Relaxed structures from a DFT study of Ni on Al's site paired with one Al vacancy in Ni5Al3 (Cmmm)

They can include metastable forms and reference structures, such as a clean host or a free molecule. Learned potentials proposed many of the starting structures, and made any amorphous part.

A periodic cell (Al46Ni81), relaxed in r2SCAN:
127
Lattice="-6.5772 7.4016 -7.4559 -6.5772 -7.4016 7.4559 6.5772 7.4016 7.4559" pbc="T T T"
Al -6.553 5.769 -5.6
Al -6.566 3.695 -3.723
Ni -8.177 5.547 -3.748
Ni -4.94 5.553 -3.725
Ni -6.553 7.42 -3.712
Al -3.304 7.404 -3.712
Al -9.867 2.07 -1.905
Ni -8.044 3.698 -1.858
Al -3.3 5.339 -1.857
Al -6.578 5.768 -1.855
Ni -1.817 7.395 -1.858
Al -3.3 2.043 -1.847
Ni -5.102 3.694 -1.85
Ni -4.773 7.409 -1.844
Al -3.317 9.488 -1.816
Ni -6.608 -0.015 0.016
Ni -4.927 1.835 0.017
Ni -1.637 1.849 -0.015
Ni -11.5 1.859 -0.036
Ni -8.24 1.855 -0.008
Al -6.577 3.696 0.009
Ni -3.279 3.696 0
Ni -1.629 5.536 -0.016
Ni -4.94 5.551 0.01
Al -3.295 7.398 0.009
Ni -1.609 9.238 -0.025
Ni -1.596 12.949 0.004
Ni -3.246 11.118 0.053
Al -6.697 -1.646 1.907
Ni -11.335 0.008 1.855
Ni -8.429 0.029 1.87
Ni -4.861 0.011 1.874
Ni -1.707 0.048 1.856
Al -6.608 1.651 1.869
Al 0.036 1.668 1.861
Al -9.889 2.075 1.861
Al -3.267 2.054 1.863
Ni -8.075 3.705 1.863
Ni -5.089 3.693 1.866
Ni -1.439 3.698 1.867
Ni 1.456 3.704 1.869
Al -3.275 5.328 1.863
Al 0.028 5.741 1.86
Al -6.588 5.759 1.868
Ni -4.786 7.399 1.872
Ni -1.77 7.357 1.857
Al -0.003 9.037 1.857
Al -3.148 9.369 1.856
Ni -1.472 11.147 1.859
Ni 1.466 11.096 1.86
Ni -8.277 -1.866 3.727
Ni -4.934 -1.853 3.688
Al -3.275 -0.063 3.653
Ni -6.608 0.001 3.731
Ni -4.918 1.84 3.717
Ni -1.63 1.846 3.739
Ni -8.251 1.858 3.742
Al -6.582 3.696 3.718
Ni -3.264 3.696 3.728
Ni 3.268 3.709 3.748
Ni -4.931 5.546 3.724
Ni -1.621 5.54 3.739
Al -3.277 7.387 3.719
Ni 0.014 7.385 3.74
Al 3.28 7.396 3.744
Ni -1.613 9.242 3.741
Ni 1.638 9.242 3.727
Ni -4.891 9.264 3.651
Ni -3.239 11.12 3.66
Ni 3.255 11.096 3.725
Ni 1.647 1.859 3.76
Al 0.009 3.695 3.795
Ni 1.638 5.547 3.757
Ni -8.081 -3.708 5.541
Ni -5.077 -3.697 5.51
Al -6.578 -1.705 5.502
Al -3.278 -2.059 5.554
Ni -4.753 -0.004 5.561
Ni -1.808 0.005 5.566
Al -6.568 1.631 5.572
Al -3.275 2.058 5.582
Ni -8.05 3.697 5.582
Ni -5.098 3.696 5.57
Al -3.273 5.325 5.592
Al 3.271 5.325 5.634
Al -0.001 5.726 5.65
Al -6.581 5.764 5.581
Ni -4.767 7.403 5.571
Ni -1.804 7.396 5.582
Ni 1.816 7.391 5.621
Ni 4.755 7.404 5.615
Al 0.011 9.03 5.61
Al 0.008 1.678 5.661
Ni -1.443 3.694 5.703
Ni 1.434 3.704 5.736
Ni -6.556 -7.369 7.422
Al -6.566 -3.706 7.404
Ni -3.297 -3.693 7.431
Ni -4.93 -1.854 7.421
Ni -6.565 -0.032 7.425
Al -3.276 0.008 7.436
Ni -4.947 1.838 7.442
Al -6.565 3.694 7.443
Ni -3.321 3.695 7.447
Ni -4.946 5.556 7.438
Al -3.283 7.391 7.436
Ni -1.645 -1.848 7.452
Ni -0.007 0.027 7.479
Ni -1.645 1.87 7.462
Ni -1.646 5.526 7.46
Ni 1.583 5.54 7.518
Al 3.281 7.322 7.532
Ni 1.632 1.876 7.557
Ni -1.532 3.7 9.229
Al -3.31 -2.065 9.317
Ni -4.761 -0.004 9.311
Ni -1.834 -0.02 9.325
Al -3.302 2.056 9.307
Al 1.61 3.797 9.256
Al -3.306 5.34 9.307
Ni 3.349 5.507 9.309
Al -0.08 1.675 9.36
Ni -0.003 3.696 11.045
Ni -1.657 -1.852 11.193
Ni -0.01 0.008 11.179
Ni -1.695 1.858 11.179
Al 0.008 1.707 12.948

A periodic cell (Al46Ni81), relaxed in r2SCAN:
127
Lattice="-6.5772 7.4016 -7.4559 -6.5772 -7.4016 7.4559 6.5772 7.4016 7.4559" pbc="T T T"
Al -6.564 5.701 -5.536
Ni -3.293 3.705 -3.72
Ni -8.225 5.539 -3.726
Ni -4.931 5.546 -3.712
Al -3.297 7.402 -3.735
Al -9.905 2.034 -1.87
Ni -8.077 3.68 -1.864
Ni -5.048 3.67 -1.858
Al -3.297 5.365 -1.854
Al -6.58 5.744 -1.863
Ni -4.775 7.402 -1.858
Ni -1.81 7.401 -1.866
Al -3.297 9.438 -1.854
Al -3.195 1.951 -1.77
Ni -8.242 1.838 -0.014
Ni -4.918 1.813 -0.017
Al -6.559 3.672 -0.01
Ni -3.289 3.704 0.011
Ni -8.217 5.531 -0.007
Ni -4.947 5.545 0.004
Ni -1.637 5.563 0.009
Al -3.293 7.402 0.01
Ni -1.637 9.24 0.009
Ni -3.289 11.099 0.01
Ni -1.578 1.915 0.066
Ni -1.577 12.888 0.066
Ni -8.409 0 1.847
Ni -4.751 0 1.79
Al -3.268 2.014 1.806
Al -9.903 2.059 1.845
Ni -8.048 3.662 1.845
Al -6.572 -1.63 1.854
Ni -11.388 0 1.874
Ni -1.725 0 1.853
Al -6.572 1.63 1.854
Al 0.013 1.701 1.919
Ni -5.107 3.685 1.87
Ni -1.458 3.746 1.883
Ni 1.464 3.721 1.859
Al -3.306 5.343 1.87
Al -6.593 5.756 1.871
Al 0.025 5.776 1.877
Ni -4.785 7.402 1.856
Ni -1.803 7.402 1.871
Al 0.025 9.028 1.877
Al -3.306 9.46 1.87
Ni -1.459 11.057 1.883
Ni 1.464 11.082 1.859
Ni -8.229 -1.84 3.713
Ni -4.92 -1.848 3.705
Ni -6.564 0 3.71
Al -3.284 0 3.691
Ni -0.002 0 3.736
Ni -8.228 1.84 3.713
Ni -4.92 1.847 3.705
Ni -1.647 1.862 3.73
Ni 1.646 1.856 3.744
Ni -3.289 3.7 3.711
Ni 3.284 3.696 3.736
Ni -8.254 5.506 3.699
Ni -4.952 5.571 3.732
Ni -1.655 5.564 3.738
Al -3.302 7.402 3.725
Ni 0.011 7.401 3.738
Ni -1.655 9.24 3.738
Al -6.584 -3.724 3.758
Al -6.584 3.725 3.758
Al 0.022 3.737 3.752
Ni 1.711 5.577 3.761
Ni 1.711 9.226 3.761
Al 0.022 11.066 3.752
Ni -6.653 5.619 5.527
Ni -4.885 7.402 5.539
Ni -8.122 -3.663 5.588
Ni -5.06 -3.683 5.576
Al -3.289 -2.054 5.586
Al -6.572 -1.635 5.578
Ni -4.751 0 5.577
Ni -1.816 0 5.582
Al -6.573 1.635 5.578
Al -0.003 1.658 5.593
Al -3.289 2.054 5.586
Ni -8.122 3.663 5.588
Ni -5.06 3.683 5.576
Ni -1.5 3.722 5.592
Ni 1.53 3.731 5.598
Al -3.328 5.368 5.586
Al 0.002 5.77 5.593
Ni -1.821 7.401 5.592
Ni 1.799 7.402 5.603
Al 0.002 9.033 5.593
Al 3.382 5.451 5.686
Ni -5.014 -5.584 7.43
Al -6.571 -3.712 7.404
Ni -3.308 -3.717 7.446
Ni -1.64 1.871 7.449
Al -6.571 3.711 7.404
Ni -3.308 3.717 7.446
Al 0.018 3.729 7.446
Ni -5.015 5.584 7.43
Ni -1.665 5.564 7.441
Ni 1.659 5.589 7.439
Al -3.338 7.402 7.437
Ni -0.028 7.402 7.449
Ni 3.44 7.401 7.363
Ni -4.933 -1.845 7.455
Ni -6.562 0 7.454
Al -3.286 0 7.457
Ni -0.013 0 7.453
Ni -4.933 1.845 7.455
Ni 1.631 1.857 7.46
Al -3.281 -2.071 9.311
Ni -1.82 0 9.322
Al -0.015 1.646 9.327
Al -3.281 2.071 9.311
Ni -1.471 3.739 9.301
Ni 1.47 3.717 9.326
Al -3.325 5.343 9.3
Al 3.31 5.388 9.261
Ni -4.721 0 9.364
Ni -0.075 0 11.216
Ni 1.625 1.831 11.189
Ni -1.677 1.896 11.155
Ni 3.288 3.701 11.167
Al -3.165 0 11.27
Ni -0.076 1.782 12.984
Al -0.192 0 14.624

A periodic cell (Al46Ni81), relaxed in r2SCAN:
127
Lattice="-6.5772 7.4016 -7.4559 -6.5772 -7.4016 7.4559 6.5772 7.4016 7.4559" pbc="T T T"
Al -6.532 5.739 -5.602
Ni -9.838 3.72 -3.737
Al -6.577 3.705 -3.726
Ni -4.91 5.534 -3.725
Ni -8.177 5.572 -3.742
Ni -6.516 7.398 -3.733
Al -3.295 7.399 -3.726
Ni -4.914 9.249 -3.743
Al -9.866 2.069 -1.886
Ni -8.062 3.721 -1.865
Ni -5.096 3.692 -1.852
Al -3.285 5.325 -1.851
Al -6.563 5.761 -1.864
Ni -1.831 7.405 -1.852
Al -3.301 1.997 -1.77
Ni -4.757 7.399 -1.849
Al -3.312 9.47 -1.841
Ni -6.63 -0.026 0.046
Ni -1.613 1.819 0.011
Ni -11.482 1.856 -0.012
Ni -8.259 1.867 -0.022
Al -6.586 3.716 0.009
Ni -3.293 3.665 0.027
Ni -4.928 5.544 0.013
Ni -1.647 5.539 0
Al -3.291 7.4 0.014
Ni -1.645 9.26 -0.006
Ni -1.621 12.969 0.004
Ni -3.351 -0.049 0.124
Ni -4.985 1.826 0.079
Ni -6.636 -1.816 1.864
Ni -8.382 -0.055 1.861
Al -4.996 -0.096 1.876
Ni -11.318 -0.009 1.85
Ni -1.678 -0.01 1.853
Al 0.043 1.651 1.853
Al -6.747 1.759 1.871
Al -3.23 1.962 1.869
Al -9.859 2.064 1.861
Ni -5.087 3.695 1.876
Ni -1.469 3.697 1.855
Ni 1.486 3.711 1.859
Ni -8.112 3.76 1.868
Al -3.279 5.334 1.867
Al -6.595 5.77 1.874
Al 0.018 5.763 1.86
Ni -4.776 7.399 1.873
Ni -1.797 7.397 1.863
Al 0.008 9.038 1.853
Al -3.267 9.442 1.873
Ni -1.471 11.095 1.852
Ni 1.48 11.088 1.85
Ni -3.289 0.006 3.611
Al -6.608 -3.653 3.679
Ni -8.27 -1.857 3.723
Ni -4.942 -1.852 3.685
Ni -6.66 -0.01 3.685
Ni -4.986 1.843 3.66
Ni -1.587 1.829 3.715
Al -6.607 3.722 3.736
Ni -3.268 3.669 3.709
Al -0.004 3.699 3.726
Ni -4.923 5.541 3.726
Ni -1.634 5.544 3.727
Al -3.281 7.396 3.724
Ni 0.005 7.405 3.737
Ni -4.937 9.243 3.742
Ni -1.63 9.253 3.73
Ni 1.632 9.261 3.732
Ni 3.279 11.066 3.747
Ni -8.273 1.877 3.758
Ni 3.265 3.737 3.759
Ni 1.647 5.565 3.766
Al 3.272 7.413 3.772
Al -3.293 -1.983 5.499
Ni -4.803 0.005 5.517
Ni -1.771 0.006 5.539
Al -3.28 1.995 5.49
Ni -8.065 -3.724 5.587
Ni -5.102 -3.696 5.565
Al -6.593 -1.646 5.562
Al -6.595 1.644 5.56
Al 0.022 1.651 5.604
Ni -8.111 3.742 5.603
Ni -5.086 3.689 5.569
Ni -1.427 3.696 5.637
Ni 1.466 3.686 5.575
Al -3.268 5.317 5.578
Al -6.572 5.763 5.59
Al 0.031 5.769 5.622
Ni -4.754 7.391 5.583
Ni -1.806 7.393 5.58
Ni 1.775 7.457 5.635
Al -0.011 9.049 5.621
Ni 4.772 7.393 5.651
Al 3.185 5.443 5.76
Al -6.573 -3.708 7.44
Ni -3.299 -3.665 7.426
Ni -4.933 -1.839 7.421
Ni -1.663 -1.831 7.439
Ni -6.582 -0.005 7.432
Al -3.289 0.017 7.4
Ni -4.943 1.841 7.416
Ni -1.628 1.862 7.438
Al -6.575 3.702 7.432
Ni -3.301 3.662 7.418
Ni -4.911 5.534 7.436
Ni -6.521 7.397 7.449
Al -3.279 7.39 7.443
Ni -0.003 0.001 7.457
Ni 1.642 1.863 7.479
Ni 3.256 3.732 7.481
Al 0.134 3.839 7.541
Ni -1.655 5.531 7.458
Al -3.321 -2.026 9.316
Ni -4.754 0.007 9.31
Ni -1.841 0.005 9.32
Al -0.01 1.645 9.322
Al -3.308 2.039 9.309
Ni -1.545 3.645 9.288
Al -3.294 5.315 9.309
Al 3.364 5.4 9.305
Ni 1.567 3.661 9.396
Ni -1.691 -1.831 11.216
Ni -0.014 -0.006 11.192
Ni -1.653 1.841 11.198
Al 0.003 1.639 13.044

A periodic cell (Al46Ni81), relaxed in r2SCAN:
127
Lattice="-6.5772 7.4016 -7.4559 -6.5772 -7.4016 7.4559 6.5772 7.4016 7.4559" pbc="T T T"
Al -6.57 5.753 -5.597
Ni -8.225 5.544 -3.757
Ni -4.931 5.544 -3.725
Ni -6.57 7.402 -3.734
Al -3.289 7.402 -3.717
Ni -4.924 9.258 -3.723
Al -9.866 2.076 -1.88
Ni -8.059 3.703 -1.865
Ni -5.099 3.693 -1.874
Al -3.289 5.332 -1.862
Al -6.595 5.761 -1.881
Ni -4.768 7.397 -1.86
Ni -1.809 7.397 -1.86
Al -3.288 1.988 -1.792
Al -3.289 9.479 -1.847
Al -9.866 0.002 0
Ni -3.289 0.026 -0.007
Ni -4.981 1.838 -0.012
Ni -1.596 1.838 -0.012
Ni -11.495 1.856 0.003
Ni -8.237 1.856 0.003
Al -6.576 3.695 -0.002
Ni -3.288 3.683 -0.003
Al -0.001 3.696 -0.002
Ni -4.937 5.543 -0.005
Ni -1.64 5.543 -0.005
Al -3.289 7.398 -0.002
Ni -1.651 9.259 -0.001
Al -0.032 11.119 0.015
Ni -4.825 -0.015 1.824
Ni -1.751 -0.015 1.824
Al -3.289 1.958 1.777
Al -6.585 -1.648 1.859
Ni -11.333 0 1.871
Ni -8.399 0 1.871
Al -6.579 1.634 1.863
Al 0.003 1.635 1.864
Al -9.866 2.072 1.874
Ni -8.057 3.706 1.868
Ni -5.086 3.685 1.862
Ni -1.491 3.685 1.862
Ni 1.48 3.706 1.868
Al -3.289 5.335 1.858
Al -6.578 5.756 1.865
Al 0 5.757 1.865
Ni -4.769 7.398 1.856
Ni -1.808 7.398 1.857
Al -0.021 9.062 1.865
Al -3.289 9.465 1.856
Ni 1.494 11.095 1.862
Ni -1.557 11.166 1.865
Al -3.288 -0.073 3.632
Ni -3.289 -3.661 3.7
Ni -8.223 -1.858 3.731
Ni -4.929 -1.857 3.699
Ni -6.585 0 3.722
Ni -4.916 1.835 3.713
Ni -1.661 1.835 3.713
Ni -8.23 1.856 3.733
Al -6.571 3.693 3.729
Ni -3.289 3.677 3.705
Al -0.006 3.694 3.729
Ni -4.936 5.541 3.726
Ni -1.641 5.541 3.726
Ni 1.643 5.558 3.74
Ni -6.565 7.401 3.729
Al -3.289 7.395 3.716
Ni -0.013 7.401 3.729
Ni -4.917 9.258 3.719
Ni -1.66 9.258 3.72
Ni 1.64 9.251 3.731
Al -0.016 11.103 3.712
Ni 3.289 11.079 3.749
Ni 3.289 3.726 3.751
Al 3.289 7.404 3.76
Ni -8.056 -3.708 5.582
Ni -5.096 -3.698 5.591
Al -3.288 -2.055 5.57
Al -6.559 -1.641 5.575
Ni -4.747 0.003 5.566
Ni -1.83 0.004 5.566
Al -6.575 1.639 5.588
Al -0.002 1.639 5.588
Al -3.289 2.05 5.578
Ni -8.065 3.71 5.589
Ni -5.105 3.694 5.599
Ni -1.473 3.695 5.599
Ni 1.488 3.71 5.589
Al -3.289 5.322 5.577
Al -6.584 5.753 5.618
Al 0.007 5.754 5.617
Ni -4.75 7.391 5.585
Ni -1.827 7.391 5.585
Ni 1.754 7.412 5.602
Ni 4.824 7.411 5.602
Al -0.027 9.045 5.587
Al 3.289 5.424 5.674
Ni -3.289 -3.689 7.455
Ni -4.933 -1.847 7.454
Ni -1.644 -1.847 7.454
Ni -6.575 0 7.454
Al -3.289 0.004 7.453
Ni -0.003 0 7.454
Ni -4.944 1.854 7.459
Ni -1.633 1.854 7.459
Ni 1.65 1.857 7.455
Ni -3.289 3.685 7.453
Al 0.032 3.718 7.471
Ni 3.289 3.741 7.477
Ni -4.909 5.539 7.458
Ni -1.668 5.539 7.458
Ni 1.666 5.58 7.499
Ni 4.911 5.58 7.499
Ni -6.53 7.395 7.454
Ni -0.047 7.394 7.454
Al -3.289 -2.052 9.327
Ni -4.768 0.005 9.33
Ni -1.809 0.005 9.33
Al 0.021 1.66 9.32
Al -3.289 2.05 9.325
Ni -1.494 3.694 9.318
Ni 1.557 3.765 9.321
Al -3.289 5.336 9.333
Ni -1.643 -1.844 11.196
Ni -1.639 1.85 11.187
Al 0.017 3.702 11.168
Al 0.027 1.644 13.043

A periodic cell (Al46Ni81), relaxed in r2SCAN:
127
Lattice="-6.5772 7.4016 -7.4559 -6.5772 -7.4016 7.4559 6.5772 7.4016 7.4559" pbc="T T T"
Al -6.564 5.777 -5.594
Ni -4.931 5.555 -3.733
Ni -4.897 9.266 -3.708
Al -3.414 1.995 -1.894
Al -9.839 2.074 -1.881
Ni -8.026 3.705 -1.858
Ni -5.134 3.717 -1.889
Al -3.303 5.33 -1.864
Al -6.585 5.779 -1.877
Ni -4.765 7.413 -1.861
Ni -1.795 7.383 -1.86
Al -3.27 9.469 -1.854
Ni -4.901 1.801 0.043
Ni -11.43 1.877 0.003
Ni -8.225 1.852 0
Ni -0.052 3.589 0.032
Ni -9.811 3.718 -0.002
Al -6.538 3.677 0.018
Ni -3.373 3.677 -0.015
Ni -1.694 5.487 -0.002
Ni -8.187 5.557 0.005
Ni -4.954 5.564 -0.006
Al -3.275 7.388 -0.001
Ni -0.008 7.366 -0.005
Ni -4.92 9.262 -0.003
Ni -1.637 9.251 -0.008
Al -0.01 11.115 -0.004
Ni -1.582 13.002 -0.005
Al -1.898 1.832 0.223
Ni -4.831 0.005 1.837
Al -0.029 5.638 1.786
Al -0.02 9.039 1.843
Al -6.576 -1.648 1.872
Ni -11.324 0.003 1.871
Ni -8.389 -0.012 1.872
Ni -1.728 0.02 1.869
Al -6.586 1.635 1.869
Al 0.103 1.72 1.878
Al -9.835 2.058 1.879
Ni -5.034 3.631 1.877
Ni -1.616 3.644 1.897
Ni -8.049 3.706 1.866
Ni 1.56 3.708 1.851
Al -3.318 5.34 1.859
Al -6.552 5.752 1.873
Ni -4.771 7.415 1.86
Ni -1.798 7.374 1.858
Al -3.274 9.464 1.856
Ni -1.497 11.131 1.854
Ni 1.474 11.101 1.855
Ni -3.273 -3.675 3.71
Ni -8.227 -1.873 3.738
Ni -4.923 -1.848 3.731
Ni -1.654 -1.823 3.714
Al -9.853 -0.006 3.74
Ni -6.587 -0.031 3.747
Ni 0.018 0.022 3.716
Al -3.304 0.068 3.65
Ni -8.214 1.849 3.739
Ni -4.944 1.849 3.711
Ni -1.653 1.863 3.696
Al -6.564 3.704 3.724
Ni -3.311 3.662 3.71
Al 0.001 3.701 3.7
Ni -1.664 5.532 3.716
Ni 1.642 5.541 3.716
Ni -4.928 5.554 3.732
Al -3.285 7.404 3.718
Ni -0.019 7.365 3.701
Al 3.279 7.396 3.739
Ni -1.63 9.25 3.719
Ni 1.595 9.236 3.694
Al -0.02 11.115 3.709
Ni 3.266 11.081 3.731
Al -6.571 -3.7 3.759
Ni -8.14 -3.764 5.605
Ni -5.048 -3.696 5.622
Al -3.266 -2.048 5.582
Ni -4.772 -0.026 5.574
Ni -1.828 0.008 5.569
Al -6.562 1.637 5.583
Al -0.012 1.648 5.573
Al -3.305 2.05 5.575
Ni -8.054 3.72 5.586
Ni -5.104 3.708 5.601
Ni -1.485 3.691 5.582
Ni 1.49 3.707 5.582
Al -3.289 5.329 5.581
Al -0.031 5.742 5.579
Al -6.57 5.787 5.592
Ni -4.756 7.418 5.59
Ni -1.816 7.403 5.583
Ni 1.744 7.367 5.584
Ni 4.811 7.463 5.604
Al 0.012 9.038 5.605
Al -6.591 -1.739 5.665
Al 3.3 5.419 5.657
Ni 1.582 5.541 7.441
Ni 3.26 7.343 7.447
Ni -6.562 -7.305 7.467
Ni -4.915 -1.891 7.458
Al -3.302 -0.017 7.452
Ni 0 0.021 7.453
Ni -4.948 1.837 7.455
Ni -1.657 1.849 7.451
Ni -3.302 3.694 7.453
Al -0.002 3.693 7.454
Ni 3.3 3.73 7.454
Ni -1.652 5.538 7.459
Ni -4.941 5.569 7.454
Al -3.277 7.401 7.453
Ni -0.037 7.397 7.453
Al 3.283 5.446 9.242
Al -3.264 -2.044 9.319
Ni -4.797 -0.027 9.318
Ni -1.802 0.005 9.324
Al 0.001 1.654 9.323
Al -3.297 2.046 9.32
Ni -1.48 3.692 9.332
Ni 1.492 3.711 9.327
Al -3.29 5.332 9.321
Ni -3.267 -3.672 11.203
Ni -1.632 -1.834 11.187
Ni 0.011 0.028 11.2
Ni -1.646 1.85 11.198
Ni 1.658 1.867 11.18
Al 0.045 1.721 13.096

A periodic cell (Al46Ni81), relaxed in r2SCAN:
127
Lattice="-6.5772 7.4016 -7.4559 -6.5772 -7.4016 7.4559 6.5772 7.4016 7.4559" pbc="T T T"
Al -6.563 5.755 -5.606
Ni -4.917 9.227 -3.754
Ni -4.923 5.542 -3.738
Ni -6.568 7.391 -3.746
Al -9.854 2.067 -1.877
Ni -8.059 3.71 -1.87
Ni -5.098 3.704 -1.881
Al -3.279 5.332 -1.867
Al -6.596 5.763 -1.889
Ni -4.758 7.384 -1.869
Ni -1.814 7.4 -1.857
Al -3.298 9.46 -1.854
Al -3.297 1.997 -1.794
Ni -11.481 1.841 0
Ni -8.224 1.85 -0.002
Ni -4.985 1.845 -0.002
Ni -1.633 1.809 0
Al -6.576 3.706 -0.002
Ni -3.297 3.686 0.001
Al -0.006 3.677 -0.001
Ni -4.938 5.543 -0.004
Ni -1.637 5.541 -0.001
Ni -6.58 7.392 -0.003
Al -3.288 7.389 0.002
Ni -0.003 7.412 -0.002
Ni -4.924 9.236 0.001
Ni -1.672 9.274 0.004
Al -0.024 11.119 0.003
Al -6.504 -1.653 1.829
Ni -1.759 -0.014 1.813
Al -3.297 1.992 1.796
Ni -1.563 11.171 1.847
Ni -11.32 -0.017 1.855
Ni -8.36 -0.022 1.864
Ni -4.857 0.073 1.871
Al 0.012 1.627 1.852
Al -6.608 1.672 1.875
Al -9.851 2.059 1.869
Ni -8.061 3.714 1.873
Ni -5.1 3.7 1.878
Ni -1.49 3.681 1.854
Ni 1.486 3.696 1.86
Al -3.286 5.333 1.862
Al -6.588 5.761 1.879
Al 0.007 5.759 1.861
Ni -4.766 7.387 1.869
Ni -1.809 7.401 1.859
Al -0.019 9.067 1.854
Al -3.298 9.454 1.867
Ni 1.492 11.105 1.851
Al -3.299 -0.062 3.643
Ni -3.298 -3.664 3.695
Ni -8.195 -1.857 3.722
Ni -4.955 -1.864 3.716
Ni -1.661 -1.858 3.683
Al -9.849 -0.013 3.725
Ni -6.587 0.014 3.732
Ni -1.66 1.827 3.704
Ni -8.237 1.862 3.743
Ni -4.926 1.866 3.741
Ni -3.271 3.686 3.714
Al -0.01 3.682 3.707
Ni -4.927 5.541 3.737
Ni -1.626 5.544 3.723
Ni 1.645 5.557 3.746
Ni -6.58 7.389 3.743
Al -3.277 7.389 3.728
Ni -0.005 7.415 3.718
Ni -4.92 9.231 3.749
Ni -1.658 9.264 3.713
Ni 1.645 9.277 3.703
Al -0.018 11.112 3.701
Al -6.595 3.711 3.752
Ni 3.277 3.721 3.751
Al 3.284 7.407 3.757
Ni 1.475 3.659 5.533
Ni -8.066 -3.72 5.598
Ni -5.094 -3.71 5.601
Al -3.294 -2.056 5.581
Al -6.567 -1.64 5.59
Ni -4.75 0.009 5.573
Ni -1.835 -0.002 5.56
Al 0.003 1.619 5.577
Al -6.587 1.653 5.598
Al -3.271 2.06 5.58
Ni -8.114 3.74 5.607
Ni -5.091 3.703 5.601
Ni -1.43 3.694 5.609
Al -3.261 5.32 5.587
Al -6.58 5.759 5.611
Al 0.048 5.754 5.61
Ni -4.743 7.382 5.598
Ni -1.794 7.386 5.586
Ni 4.782 7.387 5.633
Ni 1.746 7.468 5.567
Al -0.026 9.07 5.576
Al 3.167 5.446 5.747
Ni -3.268 3.693 7.45
Ni 0.012 7.39 7.445
Ni -3.284 -3.693 7.456
Ni -4.937 -1.847 7.455
Ni -1.647 -1.847 7.455
Al -3.284 0.009 7.45
Ni -4.934 1.861 7.455
Ni -1.619 1.857 7.452
Al 0.119 3.72 7.457
Ni 3.219 3.745 7.476
Ni -4.906 5.537 7.453
Ni -1.596 5.525 7.456
Ni 4.904 5.57 7.482
Ni -6.533 7.386 7.454
Al -3.259 7.384 7.454
Ni 3.193 7.353 7.48
Ni 3.179 5.502 9.236
Al -3.295 -2.049 9.325
Ni -4.762 0.014 9.324
Ni -1.819 0.004 9.331
Al 0.014 1.637 9.329
Al -3.266 2.07 9.317
Ni -1.432 3.7 9.297
Al -3.262 5.321 9.321
Ni 1.503 3.695 9.378
Ni -1.681 -1.844 11.218
Ni -1.647 1.839 11.198
Ni -3.27 3.686 11.195
Al -0.006 3.683 11.199
Al 0.009 1.621 13.059

A periodic cell (Al46Ni81), relaxed in r2SCAN:
127
Lattice="-6.5772 7.4016 -7.4559 -6.5772 -7.4016 7.4559 6.5772 7.4016 7.4559" pbc="T T T"
Al -6.537 5.748 -5.587
Ni -8.172 5.534 -3.734
Ni -4.919 5.538 -3.719
Ni -6.545 7.414 -3.722
Al -3.31 7.415 -3.705
Al -9.874 2.082 -1.884
Ni -8.052 3.695 -1.864
Ni -5.082 3.664 -1.862
Al -6.569 5.756 -1.867
Ni -4.781 7.422 -1.857
Al -3.294 1.95 -1.777
Al -3.309 5.337 -1.841
Ni -1.833 7.414 -1.845
Al -3.315 9.514 -1.839
Ni -8.23 1.845 -0.005
Ni -4.99 1.78 0.002
Ni -1.592 1.831 0
Ni -11.489 1.86 -0.004
Al -6.563 3.676 -0.004
Ni -3.298 3.66 0.004
Al -0.002 3.702 -0.003
Ni -4.938 5.545 -0.003
Ni -1.667 5.546 0
Ni -8.202 5.553 -0.004
Al -3.325 7.44 0.004
Ni -0.004 7.391 -0.002
Ni -1.638 9.264 0.001
Ni -1.602 12.973 0.022
Ni -1.699 -0.002 1.834
Al -3.286 1.946 1.784
Al -3.307 5.339 1.843
Ni -1.822 7.413 1.848
Al -3.307 9.505 1.846
Al -6.719 -1.664 1.937
Ni -11.319 -0.005 1.864
Ni -8.432 0.012 1.884
Ni -4.884 -0.027 1.864
Al -6.609 1.629 1.867
Al 0.035 1.655 1.868
Al -9.875 2.074 1.867
Ni -8.056 3.701 1.859
Ni -5.08 3.663 1.857
Ni -1.492 3.683 1.865
Ni 1.473 3.717 1.879
Al -6.559 5.755 1.85
Al -0.008 5.759 1.861
Ni -4.787 7.425 1.859
Al -0.006 9.047 1.862
Ni -1.494 11.141 1.868
Ni 1.486 11.084 1.869
Al -3.275 -0.084 3.636
Ni -3.29 -3.651 3.694
Ni -4.964 -1.862 3.707
Ni -6.613 0.005 3.742
Ni -4.91 1.817 3.714
Ni -1.65 1.829 3.714
Ni -8.248 1.861 3.741
Ni 1.65 1.877 3.744
Al -6.558 3.681 3.713
Ni -3.285 3.665 3.698
Ni 3.286 3.729 3.737
Ni -4.925 5.539 3.718
Ni -1.683 5.546 3.692
Ni -8.183 5.553 3.708
Ni 1.636 5.557 3.737
Ni -6.557 7.413 3.718
Al -3.306 7.412 3.704
Ni -0.018 7.4 3.716
Al 3.3 7.393 3.749
Ni 1.656 9.226 3.733
Ni -1.663 9.266 3.712
Al 0.015 11.082 3.732
Ni -8.275 -1.854 3.771
Al -0.02 3.7 3.76
Ni 3.291 11.062 3.756
Al -0.108 5.74 5.545
Ni -8.077 -3.719 5.595
Ni -5.107 -3.688 5.576
Al -3.279 -2.056 5.579
Al -6.583 -1.639 5.587
Ni -4.739 -0.008 5.568
Ni -1.806 0.001 5.556
Al -6.568 1.627 5.589
Al 0.004 1.695 5.625
Al -3.275 2.05 5.577
Ni -8.025 3.69 5.579
Ni -5.101 3.683 5.583
Al -3.281 5.31 5.578
Al 3.391 5.388 5.577
Al -6.556 5.755 5.591
Ni 1.757 7.33 5.605
Ni -4.74 7.394 5.585
Ni -1.849 7.409 5.567
Ni 4.83 7.404 5.608
Al -0.012 9.013 5.588
Ni -1.457 3.688 5.67
Ni 1.455 3.792 5.665
Al -3.255 0.015 7.447
Ni -1.627 1.876 7.45
Ni -3.308 3.678 7.449
Ni -3.285 -3.687 7.452
Ni -4.926 -1.843 7.451
Ni 0.006 0.029 7.451
Ni -4.939 1.834 7.453
Ni 1.627 1.931 7.459
Al -6.572 3.703 7.46
Ni 3.324 3.762 7.458
Ni -4.917 5.538 7.452
Ni -1.659 5.497 7.454
Al 1.667 5.537 7.542
Ni -0.056 7.311 7.455
Ni -6.518 7.402 7.452
Al -3.274 7.38 7.45
Ni 3.299 7.362 7.485
Ni -1.463 3.686 9.236
Al -3.283 -2.049 9.319
Ni -4.755 -0.001 9.319
Ni -1.791 0.006 9.328
Al 0.008 1.709 9.28
Al -3.273 2.058 9.316
Ni 1.475 3.782 9.296
Al -3.281 5.311 9.328
Ni 3.327 5.476 9.323
Ni -1.645 1.837 11.188
Ni 1.648 1.875 11.167
Al -0.035 3.696 11.161
Al 0.029 1.646 13.041
